Relaxed surfaces of Fe6BC (Pmc21)

Miller indices refer to the conventional cell with roughly a = 6.7 Å, b = 4.4 Å, c = 5.2 Å. A slab's termination, or an adsorbate's site, needn't be the most stable one. Unless it was free, the lattice is the bulk crystal's, which may come from another functional.

A (100) slab (4 B, 4 C and 24 Fe atoms, net moment 58.4 μB), relaxed in r2SCAN with the first 10 atoms held:
32
Lattice="4.4178 0 0 0 5.3395 0 0 0 26.106" pbc="T T F"
Fe 1.771 1.852 11.675
Fe 2.646 4.522 11.675
Fe 4.013 1.043 12.434
Fe 0.405 3.713 12.434
Fe 1.769 0.303 13.672
C 0.813 2.134 13.672
Fe 2.649 2.972 13.672
C 3.605 4.803 13.672
Fe 4.013 1.043 14.91
Fe 0.405 3.713 14.91
Fe 1.754 0.302 7.131
Fe 2.663 2.972 7.131
C 0.947 2.097 7.306
C 3.471 4.766 7.306
Fe 4.006 1.05 8.169
Fe 0.412 3.72 8.169
Fe 1.795 1.867 9.111
Fe 2.623 4.537 9.111
Fe 0.571 0.022 10.307
Fe 3.847 2.692 10.307
B 2.999 0.743 10.386
B 1.419 3.413 10.386
Fe 1.757 1.849 15.671
Fe 2.661 4.519 15.671
B 2.989 0.745 16.94
B 1.428 3.415 16.94
Fe 0.581 0.017 17.029
Fe 3.837 2.687 17.029
Fe 1.838 1.879 18.282
Fe 2.579 4.549 18.282
Fe 4.047 1.029 19.014
Fe 0.371 3.699 19.014

A (010) slab (6 B, 6 C and 36 Fe atoms, net moment 87.1 μB), relaxed in r2SCAN with the first 16 atoms held:
48
Lattice="5.3395 0 0 0 6.6021 0 0 0 26.7787" pbc="T T F"
C 4.803 3.301 11.488
Fe 2.694 0 11.695
Fe 1.043 2.063 11.896
Fe 1.043 4.539 11.896
Fe 3.713 2.063 12.705
Fe 3.713 4.539 12.705
Fe 0.024 0 12.905
C 2.134 3.301 13.113
B 3.406 0 13.728
Fe 1.852 1.304 14.072
Fe 0.303 3.301 14.069
Fe 1.852 5.299 14.072
Fe 4.522 1.304 14.947
Fe 2.972 3.301 14.949
Fe 4.522 5.299 14.947
B 0.736 0 15.291
Fe 2.485 0 7.405
C 4.941 3.301 7.463
Fe 0.997 2.014 7.569
Fe 0.997 4.588 7.569
Fe 3.723 2.022 8.184
Fe 3.723 4.58 8.184
Fe 0.044 0 8.535
C 2.224 3.301 8.636
B 3.445 0 9.281
Fe 0.293 3.301 9.594
Fe 1.881 1.31 9.669
Fe 1.881 5.292 9.669
Fe 4.517 1.31 10.545
Fe 2.987 3.301 10.496
Fe 4.517 5.293 10.545
B 0.741 0 10.878
C 4.794 3.301 15.952
Fe 2.692 0 16.079
Fe 1.057 2.051 16.322
Fe 1.057 4.551 16.322
Fe 3.66 2.051 17.141
Fe 3.66 4.551 17.141
Fe 5.337 0 17.279
C 2.086 3.301 17.663
B 3.346 0 18.106
Fe 0.18 3.301 18.327
Fe 1.841 1.318 18.59
Fe 1.841 5.284 18.59
Fe 4.548 1.318 19.258
Fe 4.548 5.285 19.258
Fe 3.063 3.301 19.437
B 0.678 0 19.474

A (210) slab (8 B, 8 C and 48 Fe atoms, net moment 118.1 μB), relaxed in r2SCAN:
64
Lattice="5.3395 0 0 0 11.0298 0 0 0 24.6852" pbc="T T F"
Fe 2.074 1.748 7.162
Fe 4.471 1.171 7.553
Fe 0.104 3.438 7.585
C 2.058 9.039 7.756
Fe 1.047 10.671 7.762
B 3.442 3.084 7.883
Fe 0.292 8.28 8.114
Fe 3.706 9.991 8.148
Fe 0.901 5.615 8.544
Fe 2.905 7.472 8.483
B 0.772 1.606 8.823
Fe 3.733 4.993 8.816
C 4.719 6.768 9.044
Fe 1.905 3.398 9.134
Fe 2.665 0.84 9.41
Fe 4.516 2.618 9.681
Fe 1.878 9.277 9.757
Fe 5.327 10.966 9.959
C 2.152 5.273 10.149
Fe 4.479 8.571 10.218
Fe 1.058 7.06 10.396
B 3.408 10.319 10.619
Fe 0.328 4.499 10.743
Fe 3.714 6.367 10.855
Fe 1.057 1.977 11.081
Fe 2.998 3.814 11.242
B 0.718 9.054 11.5
Fe 3.728 1.321 11.615
Fe 1.823 10.822 11.828
C 4.811 3.038 11.868
Fe 2.679 8.417 12.053
Fe 1.862 5.701 12.324
Fe 4.532 10.106 12.361
Fe 0.009 7.39 12.632
C 2.142 1.739 12.817
Fe 4.493 4.986 12.857
Fe 1.058 3.457 13.071
B 3.388 6.753 13.185
Fe 0.328 0.964 13.444
Fe 3.727 2.801 13.604
Fe 1.044 9.44 13.83
Fe 2.998 0.278 13.942
B 0.738 5.489 14.067
Fe 3.728 8.747 14.29
Fe 1.809 7.236 14.467
C 4.822 10.535 14.537
Fe 2.657 4.842 14.727
Fe 4.548 6.531 14.929
Fe 1.846 2.16 15.005
Fe 5.335 3.938 15.276
Fe 4.575 1.38 15.551
C 2.049 9.04 15.641
B 3.442 3.172 15.863
Fe 1.063 10.815 15.869
Fe 3.571 10.193 16.141
Fe 0.235 8.336 16.203
Fe 1.036 5.817 16.537
Fe 2.962 7.527 16.572
B 0.772 1.694 16.802
Fe 3.717 5.136 16.924
C 4.728 6.769 16.93
Fe 2.774 1.34 17.101
Fe 1.801 3.606 17.133
Fe 4.744 3.03 17.523

A (101) slab (6 B, 6 C and 36 Fe atoms, net moment 88.1 μB), relaxed in r2SCAN with the first 16 atoms held:
48
Lattice="4.4178 0 0 0 8.4911 0 0 0 25.6254" pbc="T T F"
Fe 0.405 2.163 11.222
C 3.605 3.811 11.291
Fe 4.013 5.767 11.74
Fe 3.813 8.409 11.726
Fe 1.769 4.339 11.943
Fe 1.771 6.866 11.891
B 1.427 0.366 12.28
Fe 2.646 2.081 12.328
Fe 4.013 3.842 13.297
C 0.813 5.49 13.367
Fe 0.605 1.597 13.802
Fe 0.405 7.446 13.816
Fe 2.646 0.054 13.967
Fe 2.649 6.018 14.019
B 2.991 2.045 14.356
Fe 1.771 3.76 14.404
Fe 0.42 7.344 7.156
C 3.524 0.359 7.342
Fe 3.876 2.331 7.583
Fe 3.727 5.031 7.641
Fe 1.623 3.519 7.717
Fe 1.72 1.001 7.807
B 1.438 5.545 7.935
Fe 2.648 7.236 8.17
Fe 3.99 0.501 9.223
C 0.786 2.114 9.247
Fe 0.557 6.718 9.6
Fe 0.351 4.081 9.653
Fe 2.634 2.709 9.809
Fe 2.57 5.207 9.783
B 2.979 7.185 10.202
Fe 1.784 0.407 10.266
Fe 0.395 5.518 15.374
C 3.596 7.17 15.433
Fe 4.054 0.619 15.877
Fe 1.784 1.742 16.021
Fe 3.821 3.223 15.955
Fe 1.755 7.699 16.121
Fe 2.66 5.415 16.438
B 1.446 3.725 16.452
Fe 3.975 7.175 17.463
C 0.749 0.372 17.647
Fe 0.605 4.966 17.95
Fe 2.877 0.886 17.997
Fe 0.574 2.309 17.964
Fe 2.762 3.513 18.157
B 3.011 5.532 18.438
Fe 1.738 7.177 18.525

A (110) slab (6 B, 6 C and 36 Fe atoms, net moment 89.8 μB), relaxed in r2SCAN:
48
Lattice="5.3395 0 0 0 7.9439 0 0 0 24.4501" pbc="T T F"
Fe 1.857 5.587 7.047
Fe 1.062 1.618 7.093
B 0.832 3.809 7.437
C 2.05 7.884 7.474
Fe 3.71 1.057 7.69
Fe 4.52 4.996 7.707
Fe 0.302 7.257 8.124
Fe 2.65 3.284 8.157
Fe 3.039 6.734 8.708
Fe 5.315 2.633 8.927
Fe 1.868 0.936 9.32
Fe 1.06 5.022 9.295
C 4.785 6.27 9.642
B 3.41 2.228 9.784
Fe 4.507 0.455 10.016
Fe 3.72 4.545 9.992
Fe 1.805 3.15 10.722
Fe 1.057 7.023 10.698
B 0.733 1.361 11.044
C 2.115 5.32 11.058
Fe 3.713 6.574 11.39
Fe 4.538 2.653 11.467
Fe 2.696 0.974 11.754
Fe 0.325 4.808 11.914
Fe 2.995 4.283 12.537
Fe 0.026 0.173 12.696
Fe 1.869 6.438 12.983
Fe 1.043 2.516 13.06
C 4.785 3.771 13.392
B 3.402 7.729 13.407
Fe 4.475 5.94 13.728
Fe 3.726 2.067 13.752
Fe 1.837 0.691 14.434
Fe 1.05 4.545 14.458
B 0.74 6.862 14.666
C 2.116 2.821 14.808
Fe 4.537 0.21 15.13
Fe 3.729 4.069 15.155
Fe 2.645 6.458 15.523
Fe 0.369 2.357 15.742
Fe 2.972 1.834 16.326
Fe 5.319 5.807 16.293
Fe 1.85 4.094 16.743
Fe 1.04 0.09 16.76
C 4.72 1.207 16.977
B 3.501 5.282 17.013
Fe 4.527 3.504 17.403
Fe 3.732 7.472 17.357

A (011) slab (8 B, 8 C and 48 Fe atoms, net moment 118.1 μB), relaxed in r2SCAN with the first 24 atoms held:
64
Lattice="6.6021 0 0 0 6.9302 0 0 0 27.0358" pbc="T T F"
C 3.301 4.507 11.209
C 3.301 1.414 11.659
Fe 1.304 5.335 11.768
Fe 5.299 5.335 11.768
Fe 2.063 3.03 11.901
Fe 4.539 3.03 11.901
B 0 0.042 11.996
B 0 3.918 12.493
Fe 2.063 0.457 12.98
Fe 4.539 0.457 12.98
Fe 0 1.886 13.108
Fe 3.301 5.031 13.158
Fe 0 5.987 13.878
Fe 1.304 3.836 14.144
Fe 5.299 3.836 14.144
Fe 3.301 2.413 14.182
C 3.301 0.393 14.613
C 3.301 4.23 15.062
Fe 1.304 1.221 15.172
Fe 5.299 1.221 15.172
Fe 2.063 5.846 15.305
Fe 4.539 5.846 15.305
B 0 2.858 15.4
B 0 6.734 15.897
Fe 0 0.295 7.2
Fe 1.278 5.077 7.331
Fe 5.324 5.077 7.331
Fe 3.301 3.568 7.458
C 3.301 1.66 7.877
C 3.301 5.441 7.951
Fe 1.305 2.445 8.241
Fe 5.297 2.445 8.241
Fe 2.113 0.126 8.433
Fe 4.489 0.126 8.433
B 0 4.079 8.613
B 0 1.076 9.093
Fe 2.069 4.477 9.543
Fe 4.533 4.477 9.543
Fe 0 5.965 9.691
Fe 3.301 2.128 9.755
Fe 0 3.218 10.516
Fe 1.306 1.008 10.724
Fe 5.296 1.008 10.724
Fe 3.301 6.508 10.795
Fe 2.065 3.313 16.423
Fe 4.538 3.313 16.423
Fe 0 4.693 16.403
Fe 3.301 0.91 16.563
Fe 0 1.878 17.239
Fe 3.301 5.314 17.64
Fe 1.298 6.706 17.563
Fe 5.305 6.706 17.563
C 3.301 3.318 18.085
C 3.301 0.266 18.53
Fe 1.261 4.109 18.633
Fe 5.341 4.109 18.633
Fe 2.034 1.839 18.86
Fe 4.568 1.839 18.86
B 0 5.689 19.048
B 0 2.634 19.227
Fe 0 0.682 19.69
Fe 2.039 6.205 19.783
Fe 4.563 6.205 19.783
Fe 3.301 3.981 19.956

A (111) slab (8 B, 8 C and 48 Fe atoms, net moment 118 μB), relaxed in r2SCAN with the first 26 atoms held:
64
Lattice="6.9302 0 0 2.8162 7.4279 0 0 0 26.0121" pbc="T T F"
Fe 2.359 0.753 10.824
B 2.775 3.038 10.895
B 5.828 2.81 11.337
Fe 4.412 4.301 11.29
Fe 3.219 6.53 11.326
C 5.24 6.332 11.708
Fe 6.717 4.914 11.756
Fe 7.861 2.528 11.884
C 8.333 6.126 12.108
Fe 5.911 0.895 12.207
Fe 3.759 2.175 12.568
Fe 2.359 4.42 12.715
Fe 6.717 7.116 12.891
Fe 1.595 0.424 13.121
Fe 5.911 3.212 13.402
Fe 4.716 5.439 13.441
Fe 9.29 6.622 13.85
B 6.888 1.478 13.921
Fe 1.595 2.741 14.315
B 3.012 1.25 14.363
Fe 7.333 4.97 14.351
C 2.424 4.773 14.734
Fe 3.901 3.355 14.782
Fe 5.045 0.968 14.909
C 5.516 4.567 15.133
Fe 5.911 6.763 15.233
Fe 7.267 3.528 7.273
Fe 4.673 6.308 7.378
Fe 7.201 1.064 7.571
Fe 5.148 2.386 7.83
B 5.543 4.558 7.921
Fe 7.261 5.891 8.209
Fe 3.323 0.64 8.32
B 1.815 4.504 8.32
C 5.336 0.391 8.413
Fe 2.67 6.419 8.722
C 1.483 0.354 8.974
Fe 3.752 4.132 8.984
Fe 1.881 2.51 9.051
Fe 6.551 3.688 9.563
Fe 5.25 6.013 9.674
Fe 6.772 1.237 9.898
Fe 4.42 1.984 10.088
Fe 7.631 7.011 10.35
Fe 8.698 4.757 10.407
Fe 0.854 0.633 15.65
Fe 6.45 2.874 15.715
Fe 3.893 5.565 15.967
Fe 8.52 6.333 16.176
Fe 3.076 1.677 16.4
Fe 1.92 3.909 16.465
B 6.879 7.373 16.936
Fe 6.415 5.027 16.968
Fe 5.648 1.232 17.386
Fe 4.482 3.494 17.419
B 2.979 7.204 17.598
C 6.406 3.05 17.719
Fe 1.044 1.754 17.795
Fe 5.033 6.898 17.791
C 2.646 3.085 18.229
Fe 3.047 5.195 18.276
Fe 7.936 6.55 18.527
Fe 3.533 1.376 18.662
Fe 7.842 4.022 18.666

A (211) slab (10 B, 10 C and 60 Fe atoms, net moment 145.5 μB), relaxed in r2SCAN with the first 32 atoms held:
80
Lattice="6.9302 0 0 -1.2977 9.4832 0 0 0 25.7844" pbc="T T F"
Fe 0.298 1.862 10.715
Fe 2.461 3.698 10.75
Fe 5.419 6.553 10.855
Fe 5.176 0.463 11.014
Fe 1.922 8.221 10.962
C 3.942 7.912 11.261
Fe 1.062 5.779 11.605
C 0.105 7.589 11.575
B 5.591 2.606 11.809
Fe 4.613 4.414 11.871
B 1.714 2.249 12.156
Fe 1.797 0.156 12.369
Fe 3.747 1.807 12.584
Fe 0.298 3.677 12.586
Fe 3.418 6.513 12.619
Fe 5.419 8.277 12.632
Fe 6.575 1.255 13.119
Fe 3.114 8.901 13.085
Fe 2.603 4.11 13.224
Fe 6.036 5.778 13.332
Fe 1.062 7.503 13.383
C 1.126 5.469 13.631
C 4.219 5.146 13.944
Fe 5.176 3.335 13.975
B 2.775 0.162 14.179
Fe 1.797 1.971 14.241
B 4.53 9.288 14.525
Fe 4.613 7.196 14.739
Fe 4.412 1.233 14.956
Fe 0.602 4.069 14.988
Fe 2.603 5.834 15.002
Fe -0.367 8.847 14.953
Fe 3.389 9.31 7.176
B 4.242 7.542 7.33
Fe 0.566 5.118 7.57
B 0.417 7.198 7.551
Fe -0.993 8.605 7.805
Fe 2.469 6.728 7.949
Fe 3.18 1.858 8.012
Fe 5.513 3.607 7.962
Fe 3.148 4.337 8.3
Fe 5.273 6.125 8.338
Fe 1.357 8.943 8.433
C 1.198 0.879 8.599
Fe 6.112 1.213 8.586
Fe 1.066 2.946 8.621
C 4.284 0.6 9.174
Fe 3.906 8.279 9.286
B 1.505 5.021 9.403
Fe 0.481 6.82 9.541
B 4.536 4.708 9.786
Fe 4.59 2.595 9.974
Fe -0.347 4.271 10.17
Fe 3.11 6.123 10.228
Fe -0.621 8.971 10.182
Fe 2.592 1.194 10.267
Fe 0.317 6.485 15.499
Fe 6.683 1.626 15.606
Fe 2.309 8.286 15.616
Fe 3.197 3.283 15.794
Fe 5.169 5.021 15.797
C 5.174 2.94 16.022
Fe 2.312 0.876 16.32
C 1.361 2.703 16.267
B 5.532 7.135 16.542
Fe 4.579 8.966 16.568
Fe 1.798 4.688 17.156
Fe 3.664 6.458 17.211
B 1.615 6.84 17.244
Fe -0.283 3.266 17.355
Fe 0.111 8.24 17.415
Fe 4.687 1.592 17.458
Fe -0.363 5.763 17.75
Fe 4.263 4.044 17.873
Fe 2.407 8.763 17.997
Fe 2.179 2.398 18.146
C 2.083 0.392 18.22
Fe 0.168 0.866 18.17
C 5.388 0.046 18.441
Fe 4.957 7.826 18.628

A (012) slab (10 B, 10 C and 60 Fe atoms, net moment 147.5 μB), relaxed in r2SCAN with the first 28 atoms held:
80
Lattice="6.6021 0 0 0 10.3236 0 0 0 25.2008" pbc="T T F"
Fe 2.063 5.988 10.749
Fe 4.539 5.988 10.749
Fe 3.301 2.377 10.821
B 0 7.022 11.015
C 3.301 4.382 11.053
Fe 3.301 8.292 11.276
Fe 0 9.432 11.64
B 0 3.198 11.824
C 3.301 0.611 11.893
Fe 1.304 1.578 12.148
Fe 5.299 1.578 12.148
Fe 0 5.306 12.266
Fe 2.063 3.914 12.616
Fe 4.539 3.914 12.616
Fe 1.304 7.488 12.601
Fe 5.299 7.488 12.601
Fe 2.063 9.769 13.034
Fe 4.539 9.769 13.034
Fe 3.301 6.158 13.106
B 0 0.479 13.3
C 3.301 8.163 13.338
Fe 3.301 1.749 13.561
Fe 0 2.889 13.925
B 0 6.979 14.109
C 3.301 4.392 14.178
Fe 1.304 5.359 14.433
Fe 5.299 5.359 14.433
Fe 0 9.087 14.551
Fe 0 1.891 7.166
B 0 5.97 7.284
Fe 1.35 4.319 7.491
Fe 5.252 4.319 7.491
C 3.301 3.456 7.598
Fe 0 8.09 7.779
Fe 1.957 6.638 8.023
Fe 4.646 6.638 8.023
Fe 1.304 10.241 7.992
Fe 5.298 10.241 7.992
C 3.301 0.519 8.548
Fe 2.096 2.19 8.451
Fe 4.506 2.19 8.451
Fe 3.301 8.862 8.583
B 0 3.29 8.705
Fe 3.301 4.75 8.98
Fe 0 5.623 9.356
B 0 9.731 9.526
C 3.301 7.096 9.58
Fe 0 1.535 9.945
Fe 1.312 8.117 9.85
Fe 5.29 8.117 9.85
Fe 2.077 0.137 10.292
Fe 4.525 0.137 10.292
Fe 1.305 3.707 10.299
Fe 5.297 3.707 10.299
Fe 1.289 0.91 14.918
Fe 5.314 0.91 14.918
Fe 2.07 7.72 14.925
Fe 4.532 7.72 14.925
Fe 2.034 3.244 15.323
Fe 4.568 3.244 15.323
Fe 3.301 9.991 15.467
B 0 4.288 15.592
C 3.301 1.695 15.686
Fe 3.301 5.596 15.775
Fe 0 6.557 16.203
C 3.301 8.257 16.537
B 0 0.446 16.6
Fe 0 2.513 16.649
Fe 1.258 9.153 16.796
Fe 5.344 9.153 16.796
Fe 2.005 1.199 17.228
Fe 4.597 1.199 17.228
Fe 1.351 4.728 17.184
Fe 5.252 4.728 17.184
Fe 3.301 3.335 17.46
Fe 2.051 7.025 17.581
Fe 4.551 7.025 17.581
C 3.301 5.412 17.74
B 0 7.861 17.724
Fe 3.301 9.549 18.093

A (100) slab (8 B, 8 C and 48 Fe atoms, net moment 115.3 μB), relaxed in r2SCAN:
64
Lattice="5.3395 0 0 0 8.8356 0 0 0 27.3443" pbc="T T F"
Fe 2.953 6.191 7.256
Fe 0.284 7.062 7.256
C 4.721 5.354 7.356
C 2.051 7.899 7.356
Fe 1.03 4.761 8.241
Fe 3.699 8.493 8.241
Fe 1.068 0.435 8.272
Fe 3.737 3.983 8.272
Fe 4.554 1.817 8.99
Fe 1.884 2.601 8.99
Fe 4.526 6.209 9.185
Fe 1.856 7.044 9.185
Fe 2.703 0.607 10.345
B 0.759 1.465 10.331
B 3.429 2.953 10.331
Fe 0.033 3.811 10.345
Fe 2.658 4.931 10.271
Fe 5.328 8.323 10.271
B 0.741 5.804 10.452
B 3.411 7.45 10.452
Fe 4.534 1.759 11.638
Fe 1.864 2.658 11.638
Fe 4.513 6.188 11.721
Fe 1.843 7.065 11.721
Fe 1.052 0.401 12.408
Fe 3.722 4.017 12.408
Fe 1.061 4.827 12.443
Fe 3.731 8.427 12.443
Fe 2.983 1.773 13.624
Fe 0.313 2.644 13.624
C 4.812 0.811 13.668
C 2.143 3.607 13.668
C 4.812 5.229 13.676
Fe 2.983 6.191 13.721
Fe 0.313 7.062 13.721
C 2.143 8.025 13.676
Fe 1.061 0.409 14.901
Fe 3.731 4.009 14.901
Fe 1.052 4.819 14.936
Fe 3.722 8.434 14.936
Fe 4.513 1.77 15.624
Fe 1.843 2.647 15.624
Fe 4.534 6.177 15.707
Fe 1.864 7.076 15.707
B 0.741 1.386 16.893
B 3.411 3.032 16.893
Fe 2.703 5.024 17
B 0.759 5.882 17.014
B 3.429 7.371 17.014
Fe 0.033 8.229 17
Fe 2.658 0.513 17.073
Fe 5.328 3.905 17.073
Fe 4.526 1.791 18.159
Fe 1.856 2.627 18.159
Fe 4.554 6.235 18.354
Fe 1.884 7.018 18.354
Fe 1.03 0.343 19.104
Fe 3.699 4.075 19.104
Fe 1.068 4.853 19.072
Fe 3.737 8.401 19.072
C 4.721 0.936 19.989
C 2.051 3.481 19.989
Fe 2.953 1.774 20.088
Fe 0.284 2.644 20.088
